Orthorhombic Bi4Te3O4 from first principles

This crystal was modelled from Bi4Se3O4 (Amm2; itself a constructed crystal) by replacing Se by Te.

The geometry is from r2SCAN (our DFT code, 500 eV cutoff) under symmetry constraints. Values from the hybrid HSE06 (our DFT code), PBEsol (our DFT code) and the machine-learned potential SevenNet-l3i5 follow a separate relaxation.

Computing times, on virtual CPUs of a shared AMD EPYC server
Method | k-points | One run
r2SCAN (our DFT code) | 4×9×9 | 4 min on 1 CPU
PBEsol (our DFT code) | 4×9×9 | 2.4 min on 1 CPU
SCAN+rVV10 (VASP) | 4×9×9 | not given
LAK (VASP) | 4×9×9 | not given
HSE12+SOC (our DFT code) | 2×5×5 | 8.1 min on 8 CPUs
HSE06 (our DFT code) | 4×9×9 | 91 s on 16 CPUs
SevenNet-l3i5 | n/a | under 1 s on 1 CPU
One run is the wall time to compute the 11-atom cell from scratch, at fixed geometry with those k-points, plus any analysis of its bands, orbitals and charges, which differs between methods.

A machine-learned potential finds that this structure, once disturbed, distorts and gains at least 7 meV per atom. HSE06 tends to make a metal's bands too wide and its moments too large, so a GGA is often nearer to measurement. The density of states is a broadened average over interpolated bands, and can be 20% or more from the value at the Fermi level itself.

The crystal is orthorhombic, Amm2 (No. 38), with a = 8.820 Å, b = 3.989 Å, c = 13.879 Å. Its sites are O 2a (0, 0, 0.5838), 2b (1/2, 0, 0.6144), 4c (0.237, 0, 0.0845); Te 2a (0, 0, 0.2948), 4c (0.339, 0, 0.3597); Bi 2a (0, 0, 0.0085), 2b (1/2, 0, 0.0235), 4c (0.236, 0, 0.6787).

Property | r2SCAN | HSE06 | PBEsol | SevenNet-l3i5
Formation energy (eV/atom) | −0.746 | −0.629 | −0.760 | −0.740
Volume per atom (Å³) | 22.20 | 21.97 | 21.66 | 22.21
Density of states within 0.4 eV of E_F (states/eV per atom) | 0.15 | 0.10 | 0.19 | n/a
Highest phonon at Γ (cm⁻¹) | 371 | n/a | 368 | 319

It has no band gap in r2SCAN, and the states at the Fermi level are mainly Bi p and Te p. It has none in HSE06 either.

At 0 K, r2SCAN finds it unstable, with imaginary vibration at the zone centre (down to 69i cm⁻¹), though PBEsol finds no imaginary vibration at the zone centre.